Relaxed structures: P63/mmc MoSe2(0001) on Pnma GdScO3(110)

6 cells of MoSe2(0001) on 1 of GdScO3(110), with [1-100] along [001]; the film is strained by −1.6% and −4.9% in the plane and +2.0% along its normal. The learned potential PET-MAD placed the film on the substrate, for up to three pairs of terminations. DFT then relaxed up to 6 Å on each side of the interface, with the rest of the substrate held and the rest of the film rigid, and the same atoms of each slab alone.

The interface (16 Gd, 24 Mo, 48 O, 16 Sc and 48 Se atoms), relaxed in r2SCAN+rVV10:
152
Lattice="5.4513 0 0 0 9.773 0 0 0 57.6" pbc="T T F"
Gd 5.375 0.521 6.655
O 0.87 8.329 6.743
O 3.296 0.3 6.828
O 4.714 2.641 7.153
Sc 2.9 2.1 7.823
Sc 0.083 6.921 7.851
O 1.106 0.939 8.4
Gd 2.503 8.824 8.521
O 2.061 3.769 8.595
O 4.594 5.444 8.912
O 1.663 6.761 8.98
O 4.682 8.322 9.045
Gd 0.001 3.383 9.117
O 3.759 1.384 9.477
Sc 2.783 5.214 9.885
Sc 5.447 0.323 10.113
O 1.646 9.017 10.613
O 0.696 2.107 10.932
Gd 0.11 6.95 10.912
O 3.778 3.768 11.107
O 1.114 4.98 11.224
O 3.432 6.636 11.414
Gd 2.821 1.779 11.49
O 4.394 9.528 11.759
Sc 0 3.542 12.299
Sc 2.726 8.429 12.299
O 1.041 7.361 12.9
O 2.046 0.432 13.218
Gd 2.626 5.353 13.171
O 4.41 2.096 13.42
O 1.685 3.303 13.501
O 4.771 4.967 13.703
Gd 5.352 0.046 13.75
O 3.767 7.811 14.022
Sc 2.726 1.857 14.622
Sc 0 6.743 14.622
O 1.685 5.675 15.223
Gd 0.1 3.667 15.494
O 0.68 8.519 15.541
O 3.767 0.41 15.743
O 1.041 1.617 15.824
O 3.406 3.281 16.026
Gd 2.825 8.133 16.073
O 4.41 6.126 16.344
Sc 0 0.171 16.945
Sc 2.726 5.057 16.945
O 1.041 3.989 17.545
Gd 2.626 1.981 17.817
O 2.046 6.834 17.864
O 4.41 8.498 18.066
O 1.685 9.704 18.147
O 4.771 1.595 18.349
Gd 5.352 6.447 18.396
O 3.767 4.44 18.667
Sc 0 3.372 19.268
Sc 2.726 8.258 19.268
O 1.656 2.291 19.855
Gd 0.097 0.258 20.101
O 0.676 5.136 20.197
O 3.833 6.843 20.38
O 1.061 8.005 20.471
O 3.389 9.707 20.622
Gd 2.836 4.827 20.691
O 4.369 2.757 20.954
Sc 2.721 1.691 21.49
Sc 0.058 6.568 21.699
O 1.04 0.65 22.151
Gd 2.723 8.402 22.453
O 2.014 3.429 22.62
O 4.386 5.033 22.601
O 1.869 6.302 22.662
O 4.81 8.007 23.002
Gd 5.252 2.955 23.058
O 3.842 1.038 23.18
Sc 2.837 4.889 23.76
Sc 0.17 9.67 23.799
O 1.97 9.106 24.448
O 0.544 1.691 24.81
O 3.671 3.506 24.87
Gd 2.663 1.495 24.968
Se 1.668 3.508 27.546
Se 4.406 5.137 27.532
Se 1.68 6.762 27.531
Se 4.399 8.396 27.536
Se 1.67 0.229 27.595
Se 4.405 1.866 27.565
Mo 5.291 3.508 29.236
Mo 2.575 5.134 29.231
Mo 5.3 6.764 29.234
Mo 2.579 8.377 29.247
Mo 5.286 0.24 29.26
Mo 2.567 1.881 29.262
Se 1.677 0.239 30.946
Se 4.401 1.882 30.947
Se 1.669 3.516 30.936
Se 4.4 5.137 30.928
Se 1.675 6.752 30.932
Se 4.403 8.379 30.945
Se 5.279 0.253 34.194
Se 2.553 1.881 34.194
Se 5.279 3.51 34.194
Se 2.553 5.139 34.194
Se 5.279 6.768 34.194
Se 2.553 8.397 34.194
Mo 1.659 0.253 35.887
Mo 4.385 1.881 35.887
Mo 1.659 3.51 35.887
Mo 4.385 5.139 35.887
Mo 1.659 6.768 35.887
Mo 4.385 8.397 35.887
Se 5.279 0.253 37.581
Se 2.554 1.882 37.581
Se 5.279 3.511 37.581
Se 2.554 5.14 37.581
Se 5.279 6.769 37.581
Se 2.554 8.398 37.581
Se 1.643 0.252 40.885
Se 4.369 1.881 40.885
Se 1.643 3.51 40.885
Se 4.369 5.139 40.885
Se 1.643 6.767 40.885
Se 4.369 8.396 40.885
Mo 5.263 0.252 42.578
Mo 2.538 1.88 42.578
Mo 5.263 3.509 42.578
Mo 2.538 5.138 42.578
Mo 5.263 6.767 42.578
Mo 2.538 8.396 42.578
Se 1.642 0.251 44.271
Se 4.367 1.88 44.271
Se 1.642 3.509 44.271
Se 4.367 5.138 44.271
Se 1.642 6.766 44.271
Se 4.367 8.395 44.271
Se 5.303 0.255 47.586
Se 2.577 1.884 47.586
Se 5.303 3.513 47.586
Se 2.577 5.141 47.586
Se 5.303 6.77 47.586
Se 2.577 8.399 47.586
Mo 1.683 0.256 49.271
Mo 4.409 1.885 49.271
Mo 1.683 3.514 49.271
Mo 4.409 5.142 49.271
Mo 1.683 6.771 49.271
Mo 4.409 8.4 49.271
Se 5.303 0.257 50.963
Se 2.577 1.886 50.963
Se 5.303 3.515 50.963
Se 2.577 5.144 50.963
Se 5.303 6.772 50.963
Se 2.577 8.401 50.963

The strained slab of P63/mmc MoSe2(0001) alone (24 Mo and 48 Se atoms), relaxed in r2SCAN+rVV10:
72
Lattice="5.4513 0 0 0 9.773 0 0 0 38.4" pbc="T T F"
Se 1.67 0.302 7.481
Se 4.396 1.931 7.482
Se 1.67 3.56 7.481
Se 4.397 5.189 7.481
Se 1.67 6.817 7.48
Se 4.397 8.446 7.482
Mo 5.293 0.302 9.175
Mo 2.566 1.931 9.174
Mo 5.293 3.56 9.175
Mo 2.567 5.189 9.174
Mo 5.294 6.817 9.175
Mo 2.566 8.446 9.174
Se 1.672 0.302 10.87
Se 4.396 1.931 10.869
Se 1.673 3.56 10.869
Se 4.396 5.189 10.869
Se 1.673 6.817 10.87
Se 4.397 8.446 10.868
Se 5.323 0.3 14.153
Se 2.598 1.929 14.153
Se 5.323 3.558 14.153
Se 2.598 5.187 14.153
Se 5.323 6.816 14.153
Se 2.598 8.445 14.153
Mo 1.703 0.3 15.846
Mo 4.429 1.929 15.846
Mo 1.703 3.558 15.846
Mo 4.429 5.187 15.846
Mo 1.703 6.816 15.846
Mo 4.429 8.445 15.846
Se 5.324 0.301 17.54
Se 2.598 1.93 17.54
Se 5.324 3.559 17.54
Se 2.598 5.188 17.54
Se 5.324 6.817 17.54
Se 2.598 8.446 17.54
Se 1.688 0.3 20.844
Se 4.413 1.929 20.844
Se 1.688 3.558 20.844
Se 4.413 5.186 20.844
Se 1.688 6.815 20.844
Se 4.413 8.444 20.844
Mo 5.308 0.299 22.537
Mo 2.582 1.928 22.537
Mo 5.308 3.557 22.537
Mo 2.582 5.186 22.537
Mo 5.308 6.815 22.537
Mo 2.582 8.444 22.537
Se 1.686 0.299 24.23
Se 4.412 1.928 24.23
Se 1.686 3.557 24.23
Se 4.412 5.186 24.23
Se 1.686 6.815 24.23
Se 4.412 8.443 24.23
Se 5.347 0.303 27.545
Se 2.622 1.932 27.545
Se 5.347 3.561 27.545
Se 2.622 5.189 27.545
Se 5.347 6.818 27.545
Se 2.622 8.447 27.545
Mo 1.728 0.304 29.23
Mo 4.453 1.933 29.23
Mo 1.728 3.562 29.23
Mo 4.453 5.19 29.23
Mo 1.728 6.819 29.23
Mo 4.453 8.448 29.23
Se 5.347 0.305 30.922
Se 2.621 1.934 30.922
Se 5.347 3.563 30.922
Se 2.621 5.192 30.922
Se 5.347 6.82 30.922
Se 2.621 8.449 30.922

The interface (16 Gd, 24 Mo, 48 O, 16 Sc and 48 Se atoms), relaxed in r2SCAN+rVV10:
152
Lattice="5.4513 0 0 0 9.773 0 0 0 57.6" pbc="T T F"
O 0.707 5.683 6.568
Gd 2.661 5.279 7.134
O 3.465 7.31 7.102
O 3.905 3.259 7.283
Sc 5.277 6.836 7.82
Sc 2.583 2.095 8.11
O 1.358 0.517 8.318
O 1.79 3.822 8.781
Gd 2.694 8.535 8.796
O 4.29 5.502 9.045
O 1.557 6.651 9.15
Gd 5.114 3.49 9.197
O 4.806 8.36 9.314
O 3.841 1.464 9.519
Sc 0.119 0.343 10.065
Sc 2.611 5.218 10.24
O 1.7 9.027 10.801
O 0.758 2.154 10.953
Gd 0.074 7.066 11.048
O 3.744 3.739 11.24
O 1.027 5.046 11.483
Gd 2.862 1.687 11.624
O 3.398 6.632 11.581
O 4.422 9.542 11.869
Sc 0 3.542 12.462
Sc 2.726 8.429 12.462
O 1.041 7.361 13.063
Gd 2.626 5.353 13.334
O 2.046 0.432 13.381
O 4.41 2.096 13.583
O 1.685 3.303 13.664
Gd 5.352 0.046 13.914
O 4.771 4.967 13.866
O 3.767 7.811 14.185
Sc 2.726 1.857 14.785
Sc 0 6.743 14.785
O 1.685 5.675 15.386
Gd 0.1 3.667 15.657
O 0.68 8.519 15.704
O 3.767 0.41 15.906
O 1.041 1.617 15.987
O 3.406 3.281 16.189
Gd 2.825 8.133 16.236
O 4.41 6.126 16.508
Sc 0 0.171 17.108
Sc 2.726 5.057 17.108
O 1.041 3.989 17.709
Gd 2.626 1.981 17.98
O 2.046 6.834 18.027
O 4.41 8.498 18.229
O 1.685 9.704 18.31
O 4.771 1.595 18.512
Gd 5.352 6.447 18.559
O 3.767 4.44 18.831
Sc 0 3.372 19.431
Sc 2.726 8.258 19.431
O 1.69 2.288 20.063
Gd 0.125 0.335 20.294
O 0.632 5.137 20.36
O 3.736 6.778 20.458
O 1.017 8.028 20.649
Gd 2.793 4.713 20.853
O 3.44 9.646 20.925
O 4.419 2.729 21.087
Sc 5.332 6.575 21.689
Sc 2.839 1.661 21.855
O 1.112 0.565 22.423
O 2.105 3.407 22.634
O 4.268 5.131 22.749
Gd 2.43 8.294 22.713
O 1.55 6.27 22.874
Gd 5.415 3.231 23.113
O 4.596 8.003 23.139
O 4.062 1.447 23.583
Sc 5.348 9.705 23.868
Sc 2.557 4.946 24.062
O 1.262 8.559 24.654
O 0.757 4.478 24.831
Gd 0.008 6.562 24.874
O 3.394 6.199 25.251
Se 4.548 1.49 27.617
Se 1.821 3.107 27.62
Se 4.539 4.721 27.645
Se 1.802 6.375 27.628
Se 4.542 8.019 27.629
Se 1.823 9.648 27.619
Mo 2.717 1.487 29.323
Mo 5.446 3.109 29.324
Mo 2.704 4.744 29.315
Mo 5.427 6.37 29.328
Mo 2.701 8.008 29.306
Mo 5.448 9.639 29.317
Se 4.548 1.484 31.017
Se 1.821 3.116 31.018
Se 4.536 4.739 31.014
Se 1.812 6.378 31.009
Se 4.534 8.008 31.005
Se 1.819 9.631 31.014
Se 2.702 1.484 34.289
Se 5.428 3.113 34.289
Se 2.702 4.742 34.289
Se 5.428 6.371 34.289
Se 2.702 8 34.289
Se 5.428 9.629 34.289
Mo 4.534 1.484 35.983
Mo 1.808 3.113 35.983
Mo 4.534 4.742 35.983
Mo 1.808 6.371 35.983
Mo 4.534 8 35.983
Mo 1.808 9.629 35.983
Se 2.702 1.485 37.677
Se 5.428 3.114 37.677
Se 2.702 4.743 37.677
Se 5.428 6.372 37.677
Se 2.702 8.001 37.677
Se 5.428 9.63 37.677
Se 4.518 1.484 40.981
Se 1.792 3.113 40.981
Se 4.518 4.742 40.981
Se 1.792 6.37 40.981
Se 4.518 7.999 40.981
Se 1.792 9.628 40.981
Mo 2.687 1.483 42.673
Mo 5.412 3.112 42.673
Mo 2.687 4.741 42.673
Mo 5.412 6.37 42.673
Mo 2.687 7.999 42.673
Mo 5.412 9.628 42.673
Se 4.516 1.483 44.367
Se 1.791 3.112 44.367
Se 4.516 4.741 44.367
Se 1.791 6.37 44.367
Se 4.516 7.998 44.367
Se 1.791 9.627 44.367
Se 2.726 1.487 47.682
Se 0.001 3.116 47.682
Se 2.726 4.745 47.682
Se 0.001 6.373 47.682
Se 2.726 8.002 47.682
Se 0.001 9.631 47.682
Mo 4.558 1.488 49.367
Mo 1.832 3.117 49.367
Mo 4.558 4.745 49.367
Mo 1.832 6.374 49.367
Mo 4.558 8.003 49.367
Mo 1.832 9.632 49.367
Se 2.726 1.489 51.059
Se 0 3.118 51.059
Se 2.726 4.747 51.059
Se 0 6.376 51.059
Se 2.726 8.004 51.059
Se 0 9.633 51.059
